Relaxed crystal structures

La2Al2O5(OH) (Fmm2), no spin, relaxed in r2SCAN:
{"group": "Fmm2", "cell": {"a": 7.574, "b": 7.787, "c": 7.706}, "sites": [["La", "8d", 0.2394, 0, 0], ["Al", "8c", 0, 0.2374, 0.2611], ["O", "4a", 0, 0, 0.2607], ["O", "4a", 0, 0, 0.7654], ["O", "8b", 0.25, 0.25, 0.2607], ["O", "8c", 0, 0.2434, 0.0105], ["H", "4a", 0, 0, 0.6217]]}

AcBO3 (Pm-3m), relaxed in r2SCAN:
{"group": "Pm-3m", "cell": {"a": 3.707}, "sites": [["Ac", "1a", 0, 0, 0], ["B", "1b", 0.5, 0.5, 0.5], ["O", "3c", 0, 0.5, 0.5]]}

Ac3Al3O9H (P1), no spin, relaxed in r2SCAN:
{"group": "P1", "cell": {"a": 5.524, "b": 5.514, "c": 6.746, "alpha": 89.56, "beta": 89.87, "gamma": 120.15}, "sites": [["Ac", "1a", 0, 0, 0.5], ["Ac", "1a", 0.6747, 0.3416, 0.8232], ["Ac", "1a", 0.3455, 0.6948, 0.1538], ["Al", "1a", -0.0029, 0.0024, -0.0134], ["Al", "1a", 0.6925, 0.3471, 0.3288], ["Al", "1a", 0.3409, 0.6717, 0.6557], ["O", "1a", 0.3484, 0.1529, 0.1465], ["O", "1a", 0.8384, 0.1702, 0.1545], ["O", "1a", 0.8367, 0.6699, 0.156], ["O", "1a", 0.0167, 0.5085, 0.4897], ["O", "1a", 0.5285, 0.5158, 0.4994], ["O", "1a", 0.5121, 0.0118, 0.4916], ["O", "1a", 0.6692, 0.8436, 0.8253], ["O", "1a", 0.1639, 0.8344, 0.8199], ["O", "1a", 0.1747, 0.338, 0.8247], ["H", "1a", 0.2558, 0.2911, 0.259]]}
